Relaxed point defects in NaZr3N4 (Pm-3m)

Each is one defect in a periodic cell, named by the atoms that it adds and removes. Nearby atoms may have rearranged, and its site needn't be the most stable one. Unless it was free, the lattice is the bulk crystal's, which may come from another functional.

One N vacancy (N35Na9Zr27, net moment 0.9 μB), relaxed in r2SCAN:
71
Lattice="0 9.122 4.561 9.122 -4.561 0 4.561 0 -9.122" pbc="T T T"
N 11.404 -2.275 -6.858
Zr 11.406 0.007 -6.855
Zr 9.11 -2.285 -6.838
N 4.602 0 -6.843
N 9.077 -0.002 -6.844
Zr 4.574 2.284 -6.841
N 6.841 2.266 -6.845
Zr 9.109 2.282 -6.837
Zr 6.845 0.006 -6.616
N 11.405 -4.553 -4.568
N 9.122 -2.281 -4.561
Zr 11.398 -2.226 -4.589
Na 4.561 0 -4.561
N 6.839 -0.008 -4.554
Na 9.126 0.004 -4.552
N 11.401 0.01 -4.583
N 4.566 2.289 -4.563
N 9.123 2.286 -4.564
Zr 11.398 2.284 -4.56
Na 4.551 4.558 -4.563
Na 9.143 4.554 -4.557
N 11.425 4.569 -4.563
Zr 6.845 6.634 -4.552
N 4.609 6.846 -4.561
N 9.084 6.843 -4.559
Zr 6.841 2.327 -4.535
N 6.844 4.566 -4.55
Zr 2.277 -0.006 -2.506
N 6.84 -2.286 -2.264
Zr 9.134 -2.276 -2.284
N 4.52 0 -2.279
Zr 6.845 0.005 -2.26
N 9.113 -0.004 -2.284
Zr 11.405 0.024 -2.334
N 2.28 2.279 -2.29
Zr 4.545 2.281 -2.283
N 6.833 2.27 -2.259
Zr 9.122 2.281 -2.281
N 11.411 2.291 -2.302
N 4.561 4.561 -2.281
N 9.131 4.565 -2.277
Zr 11.399 4.556 -2.301
Zr 4.577 6.841 -2.278
N 6.842 6.843 -2.271
Zr 6.839 4.537 -2.227
Zr 6.842 -2.281 0
N 9.16 -2.282 -0.002
Na 0.071 0.001 -0.001
Na 4.49 -0.001 0.001
N 6.819 -0.008 0.002
Na 9.101 0.007 -0.004
N 4.513 2.276 0
Zr 6.846 2.277 -0.001
N 9.121 2.275 0.003
Zr 2.277 2.488 -0.009
N 2.278 4.556 -0.011
Na 4.571 4.564 0.002
N 6.843 4.551 0.022
Na 9.118 4.557 -0.009
Zr 2.281 6.795 -0.026
N 4.556 6.833 0.002
Zr 6.846 6.787 0.028
N 6.842 2.281 2.281
Zr 9.135 2.279 2.276
N 0.001 4.561 2.277
Zr 2.281 4.561 2.281
N 4.56 4.561 2.284
Zr 6.838 4.554 2.294
N 9.167 4.563 2.283
Zr 4.548 6.838 2.28
N 2.281 6.856 2.284
